Relaxed crystal structures

TiNiP (Pnma), relaxed in OFR2:
{"group": "Pnma", "cell": {"a": 6.02, "b": 3.548, "c": 6.868}, "sites": [["Ti", "4c", 0.0255, 0.25, 0.1751], ["Ni", "4c", 0.1473, 0.25, 0.5637], ["P", "4c", 0.2694, 0.25, 0.8772]]}
